Relaxed structures from a DFT study of these cases:
- tetrakis(ethylmethylamido)hafnium adsorbed on a full inhibitor layer of butanethiol (bound by BuSH → C4H9* + S* + ½ H2; 2.7 per nm²), less one molecule per cell, on bare W(110)
- the reaction Hf(NEtMe)4 → Hf(NEtMe)3* + NEtMe* (Hf(NEtMe)4 = tetrakis(ethylmethylamido)hafnium) at a full inhibitor layer of butanethiol (bound by BuSH → C4H9* + S* + ½ H2; 2.7 per nm²) on bare W(110)
- the reaction [S]* + Hf(NEtMe)4 → NEtMe* + [S]Hf(NEtMe)3* (Hf(NEtMe)4 = tetrakis(ethylmethylamido)hafnium) at a full inhibitor layer of butanethiol (bound by BuSH → C4H9* + S* + ½ H2; 2.7 per nm²) on bare W(110)
- the reaction Hf(NEtMe)4 → C12H31HfN4* + H* (by C-H scission; Hf(NEtMe)4 = tetrakis(ethylmethylamido)hafnium) at a full inhibitor layer of butanethiol (bound by BuSH → C4H9* + S* + ½ H2; 2.7 per nm²), less one molecule per cell, on bare W(110)
- the reaction Hf(NEtMe)4 → C12H31HfN4* + H* (by C-H scission; Hf(NEtMe)4 = tetrakis(ethylmethylamido)hafnium) at a full inhibitor layer of butanethiol (bound by BuSH → C4H9* + S* + ½ H2; 2.7 per nm²) on bare W(110)
- tetrakis(ethylmethylamido)hafnium adsorbed on a full inhibitor layer of butanethiol (bound by BuSH → C4H9* + S* + ½ H2; 2.7 per nm²) on bare W(110)

They can include metastable forms and reference structures, such as a clean host or a free molecule. Learned potentials proposed many of the starting structures, and made any amorphous part.

A slab (C24H59HfN4S3W84), relaxed in r2SCAN+rVV10 with the first 42 atoms held:
175
Lattice="12.9382 0 0 -5.9863 11.47 0 0 0 30" pbc="T T F"
W 3.862 0.273 6
W 11.586 0.819 6
W 6.373 1.365 6
W 1.159 1.912 6
W 8.883 2.458 6
W 3.669 3.004 6
W -1.545 3.55 6
W 6.179 4.096 6
W 0.965 4.643 6
W 8.69 5.189 6
W 3.476 5.735 6
W -1.738 6.281 6
W 5.986 6.827 6
W 0.772 7.374 6
W 8.497 7.92 6
W 3.283 8.466 6
W -1.931 9.012 6
W 5.793 9.558 6
W 0.579 10.104 6
W -4.635 10.651 6
W 3.09 11.197 6
W 0 0 8.235
W 7.724 0.546 8.235
W 2.51 1.092 8.235
W 10.235 1.639 8.235
W 5.021 2.185 8.235
W -0.193 2.731 8.235
W 7.531 3.277 8.235
W 2.317 3.823 8.235
W 10.042 4.37 8.235
W 4.828 4.916 8.235
W -0.386 5.462 8.235
W 7.338 6.008 8.235
W 2.124 6.554 8.235
W -3.09 7.101 8.235
W 4.635 7.647 8.235
W -0.579 8.193 8.235
W 7.145 8.739 8.235
W 1.931 9.285 8.235
W -3.283 9.832 8.235
W 4.441 10.378 8.235
W -0.772 10.924 8.235
W -1.543 3.546 10.404
W 5.967 6.838 10.43
W 3.88 0.251 10.452
W 11.594 0.819 10.476
W 6.381 1.374 10.474
W 1.166 1.898 10.466
W 8.877 2.454 10.48
W 3.672 2.99 10.483
W 6.179 4.106 10.484
W 0.975 4.634 10.471
W 8.681 5.204 10.473
W 3.47 5.73 10.484
W -1.746 6.284 10.504
W 0.772 7.365 10.49
W 8.489 7.921 10.486
W 3.274 8.465 10.471
W -1.952 8.99 10.499
W 5.796 9.572 10.473
W 0.58 10.114 10.457
W -4.625 10.656 10.506
W 3.092 11.204 10.485
W 2.627 1.078 12.636
W -0.232 2.774 12.594
W 10.065 4.297 12.585
W 4.812 4.888 12.619
W 7.262 6.047 12.644
W 7.106 8.708 12.617
W 1.919 9.227 12.643
W 4.459 10.434 12.633
W -0.765 10.911 12.593
W 0.059 0.021 12.718
W 7.758 0.503 12.704
W 10.248 1.643 12.696
W 5.064 2.183 12.669
W 7.526 3.317 12.682
W 2.346 3.803 12.662
W -0.428 5.453 12.665
W 2.13 6.524 12.725
W 4.621 7.684 12.65
W -0.573 8.246 12.661
W -3.316 9.809 12.745
W -3.135 7.049 12.758
H 6.777 1.961 13.794
C 9.491 0.39 14.434
S 1.266 2.096 14.351
S 8.623 5.026 14.365
C 2.893 7.838 14.389
C -5.099 9.918 14.376
S -1.331 6.877 14.454
H 10.565 2.369 14.552
H 1.719 5.925 14.614
H 2.482 8.867 14.64
H 8.411 0.22 14.728
H 3.977 7.922 14.706
H 7.143 9.076 14.68
H 7.213 10.819 14.679
H 4.009 10.902 14.75
H -2.891 9.763 14.834
C 10.048 1.572 15.214
C 2.191 6.791 15.234
C -3.908 9.863 15.333
H 4.037 0.579 15.421
H 9.216 2.163 15.612
H 4.258 3.321 15.567
H 1.008 10.043 15.641
H 3.932 5.662 15.693
H 1.299 7.223 15.698
H 11.89 0.677 15.818
H 8.838 7.775 15.773
H -3.84 10.823 15.849
H 6.069 4.884 15.914
H -0.786 3.151 16.084
C 5.082 3.022 16.218
C 3.079 6.076 16.241
C 11.094 1.273 16.277
H 7.152 3.569 16.318
H 1.967 4.217 16.304
C -4.026 8.714 16.331
C 3.889 1.011 16.424
H 2.967 1.599 16.393
C 6.162 3.986 16.524
H -0.42 10.557 16.492
C 0.556 10.072 16.642
N 5.035 1.842 16.779
H -1.926 8.495 16.777
C -1.261 2.552 16.865
H 3.482 6.82 16.939
H 7.965 8.836 16.871
C 2.336 4.982 16.994
H 0.35 9.041 16.964
H 3.281 10.171 16.993
H 10.641 0.652 17.058
H 3.767 0.207 17.155
H 10.901 3.171 17.321
C -2.866 8.651 17.309
H 1.471 5.389 17.526
H 8.667 2.144 17.65
H -0.506 2.334 17.625
H 6.134 4.26 17.587
N 1.37 10.785 17.62
H 2.984 4.493 17.727
H -2.782 9.574 17.893
C 2.621 10.102 17.874
H -2.988 7.822 18.011
H 2.412 9.027 18.002
Hf 6.253 0.849 18.297
H 8.508 3.729 18.4
C 8.558 2.655 18.615
H 3.286 2.06 18.826
H 9.567 0.209 19.012
C 3.335 10.621 19.108
H 9.481 2.465 19.18
N 7.394 2.151 19.325
H 4.264 10.072 19.267
H -0.026 9.577 19.615
N -0.958 11.461 19.665
C 3.688 2.081 19.84
H 4.595 2.695 19.836
H 2.707 10.501 19.994
H -1.734 9.537 20.085
C -0.799 10.107 20.171
H 3.032 0.088 20.3
H 6.128 4.406 20.291
C 3.958 0.68 20.367
H 7.864 4.71 20.382
H 2.959 2.591 20.472
C 7.304 2.628 20.694
C 7.048 4.128 20.811
H 6.502 2.078 21.196
H 8.236 2.379 21.226
H -0.516 10.112 21.234
H 4.202 0.734 21.441
H 6.949 4.416 21.859

A slab (C24H59HfN4S3W84), relaxed in r2SCAN+rVV10 with the first 42 atoms held:
175
Lattice="12.9382 0 0 -5.9863 11.47 0 0 0 30" pbc="T T F"
W 3.862 0.273 6
W 11.586 0.819 6
W 6.373 1.365 6
W 1.159 1.912 6
W 8.883 2.458 6
W 3.669 3.004 6
W -1.545 3.55 6
W 6.179 4.096 6
W 0.965 4.643 6
W 8.69 5.189 6
W 3.476 5.735 6
W -1.738 6.281 6
W 5.986 6.827 6
W 0.772 7.374 6
W 8.497 7.92 6
W 3.283 8.466 6
W -1.931 9.012 6
W 5.793 9.558 6
W 0.579 10.104 6
W -4.635 10.651 6
W 3.09 11.197 6
W 0 0 8.235
W 7.724 0.546 8.235
W 2.51 1.092 8.235
W 10.235 1.639 8.235
W 5.021 2.185 8.235
W -0.193 2.731 8.235
W 7.531 3.277 8.235
W 2.317 3.823 8.235
W 10.042 4.37 8.235
W 4.828 4.916 8.235
W -0.386 5.462 8.235
W 7.338 6.008 8.235
W 2.124 6.554 8.235
W -3.09 7.101 8.235
W 4.635 7.647 8.235
W -0.579 8.193 8.235
W 7.145 8.739 8.235
W 1.931 9.285 8.235
W -3.283 9.832 8.235
W 4.441 10.378 8.235
W -0.772 10.924 8.235
W -1.542 3.546 10.404
W 5.967 6.838 10.431
W 3.881 0.251 10.451
W 11.594 0.82 10.476
W 6.38 1.374 10.474
W 1.167 1.898 10.468
W 8.877 2.455 10.479
W 3.672 2.99 10.484
W 6.179 4.107 10.484
W 0.976 4.634 10.471
W 8.681 5.205 10.474
W 3.47 5.73 10.484
W -1.746 6.284 10.504
W 0.772 7.365 10.489
W 8.488 7.921 10.486
W 3.274 8.464 10.471
W -1.952 8.99 10.499
W 5.796 9.572 10.473
W 0.58 10.114 10.457
W -4.625 10.656 10.506
W 3.092 11.204 10.485
W 2.629 1.075 12.637
W -0.231 2.774 12.595
W 10.065 4.298 12.585
W 4.812 4.888 12.618
W 7.263 6.047 12.646
W 7.106 8.71 12.619
W 1.918 9.227 12.642
W 4.458 10.434 12.631
W -0.765 10.912 12.594
W 0.059 0.02 12.718
W 7.758 0.504 12.703
W 10.248 1.643 12.695
W 5.065 2.184 12.668
W 7.527 3.317 12.681
W 2.346 3.801 12.661
W -0.429 5.453 12.665
W 2.127 6.523 12.726
W 4.62 7.683 12.65
W -0.574 8.245 12.661
W -3.316 9.81 12.744
W -3.134 7.051 12.758
H 6.777 1.959 13.792
C 9.489 0.389 14.431
S 1.271 2.095 14.351
S 8.621 5.021 14.366
C 2.891 7.837 14.389
C -5.105 9.919 14.381
H 10.562 2.37 14.546
S -1.335 6.878 14.456
H 1.707 5.926 14.603
H 2.477 8.865 14.64
H 8.409 0.219 14.724
H 3.973 7.921 14.709
H 7.135 9.079 14.684
H 7.207 10.82 14.683
H 4.008 10.903 14.749
H -2.899 9.755 14.843
C 10.044 1.572 15.209
C 2.185 6.788 15.228
C -3.915 9.864 15.341
H 3.967 0.636 15.459
H 9.211 2.165 15.602
H 4.265 3.315 15.592
H 0.958 10.046 15.603
H 3.924 5.654 15.682
H 1.294 7.219 15.694
H 11.886 0.684 15.823
H 8.811 7.779 15.792
H -3.844 10.825 15.853
H 6.029 4.906 15.994
H -0.793 3.157 16.073
C 5.084 3.017 16.249
H 7.152 3.585 16.2
H 1.959 4.199 16.247
C 3.066 6.06 16.23
C 11.086 1.281 16.275
C -4.043 8.72 16.345
C 3.858 1.033 16.481
H 2.94 1.628 16.507
C 6.18 3.97 16.528
H -0.454 10.562 16.478
C 0.519 10.065 16.609
N 5.023 1.846 16.825
H -1.946 8.467 16.794
C -1.275 2.566 16.856
H 3.462 6.793 16.944
H 7.951 8.856 16.886
H 0.307 9.032 16.92
H 3.254 10.149 16.927
C 2.316 4.953 16.956
H 10.632 0.663 17.059
H 3.753 0.207 17.189
H 10.882 3.19 17.297
C -2.883 8.651 17.324
H 1.441 5.348 17.482
H 8.618 2.159 17.62
H -0.528 2.358 17.626
H 6.25 4.163 17.606
N 1.353 10.755 17.587
H 2.953 4.452 17.69
C 2.603 10.06 17.811
H 2.388 8.983 17.912
H -2.781 9.582 17.891
H -3.021 7.839 18.041
Hf 6.26 0.815 18.307
H 8.518 3.688 18.484
C 8.568 2.601 18.623
H 3.38 2.086 18.934
H 9.565 0.131 18.982
H 9.52 2.366 19.12
C 3.33 10.541 19.052
H 4.26 9.986 19.186
N 7.441 2.058 19.362
H -0.059 9.491 19.548
N -0.931 11.399 19.675
C 3.798 2.057 19.942
H 4.729 2.635 19.945
H 2.711 10.4 19.941
H -1.754 9.488 20.06
C -0.801 10.028 20.139
H 3.071 0.073 20.34
C 4.019 0.63 20.417
H 3.1 2.574 20.602
H 6.379 4.281 20.6
H 8.135 4.468 20.645
C 7.452 2.403 20.773
C 7.298 3.896 21.049
H 8.393 2.05 21.226
H -0.492 9.993 21.194
H 6.644 1.853 21.264
H 4.278 0.636 21.489
H 7.257 4.082 22.123
